Relaxed structures from a DFT study of the aqueous cleavage of the Ge-O bond of GeH2(GeH3)-OH (a cluster model of germanium) by F⁻; 3 further explicit waters

They can include metastable forms and fragments. Learned potentials proposed many of the starting structures.

The reactants' complex (1 F, 2 Ge, 12 H and 4 O atoms, charge -1, singlet), relaxed in B3LYP-D4 in a continuum of water:
19
pbc="F F F"
Ge -0.156 -2.214 0.083
Ge 0.281 -0.902 -1.926
O 0.972 0.725 -1.468
F -0.718 2.036 -0.011
O 2.591 0.491 0.801
O -2.916 0.669 -0.234
O 0.35 1.404 2.252
H -1.001 -1.404 1.086
H 1.164 -2.62 0.768
H -0.932 -3.496 -0.285
H 1.38 -1.515 -2.816
H -0.995 -0.646 -2.759
H 0.307 1.254 -0.937
H 2.131 0.536 -0.069
H 1.894 0.793 1.423
H -2.07 1.19 -0.146
H -2.686 -0.215 0.086
H -0.094 1.692 1.401
H 0.5 2.22 2.75

The products' complex (1 F, 2 Ge, 12 H and 4 O atoms, charge -1, singlet), relaxed in B3LYP-D4 in a continuum of water:
19
pbc="F F F"
Ge 0.888 0.987 0.156
Ge -0.86 -0.374 -0.847
O -2.379 2.973 -0.02
F 0.275 -2.087 0.321
O -1.911 0.938 -1.756
O 2.585 -2.539 -0.762
O 0.075 -1.743 2.884
H 0.746 1.022 1.692
H 2.292 0.442 -0.18
H 0.808 2.444 -0.356
H -2.003 -0.869 0.048
H -0.485 -1.277 -2.033
H -1.495 3.224 0.285
H -2.212 2.241 -0.671
H -1.421 1.318 -2.502
H 2.995 -1.664 -0.825
H 1.698 -2.361 -0.34
H 0.156 -1.875 1.898
H 0.248 -0.798 3.009

An intermediate (1 F, 2 Ge, 12 H and 4 O atoms, charge -1, singlet), relaxed in B3LYP-D4 in a continuum of water:
19
pbc="F F F"
Ge -0.151 1.961 0.039
Ge 1.527 0.217 0.266
O 1.262 -0.198 2.156
F 1.739 0.491 -1.887
O -0.292 -0.841 -2.761
O -1.928 -1.712 -0.633
O -1.27 -1.06 2.043
H -1.31 1.518 -0.877
H -0.756 2.354 1.407
H 0.472 3.232 -0.581
H 1.253 -1.241 -0.125
H 3.004 0.643 0.35
H 1.329 0.601 2.703
H 0.498 -0.303 -2.462
H -0.826 -0.229 -3.288
H -1.602 -1.43 0.249
H -1.297 -1.355 -1.296
H -1.328 -1.893 2.534
H -0.326 -0.753 2.164

An intermediate (1 F, 2 Ge, 12 H and 4 O atoms, charge -1, singlet), relaxed in B3LYP-D4 in a continuum of water:
19
pbc="F F F"
Ge -0.487 -1.524 1.195
Ge 1.562 -0.241 1.458
O 1.603 0.037 -0.828
F 1.646 -0.356 3.358
O -1.145 2.556 0.538
O -1.974 -0.834 -2.383
O -0.473 1.185 -1.606
H -0.702 -2.439 2.419
H -1.703 -0.589 1.064
H -0.409 -2.404 -0.07
H 1.544 1.294 1.43
H 2.92 -0.92 1.223
H -0.462 2.322 1.184
H -1.729 -1.55 -1.778
H -0.886 2.043 -0.294
H -1.401 -0.053 -2.093
H 1.629 -0.821 -1.278
H -0.259 1.769 -2.348
H 0.726 0.527 -1.189
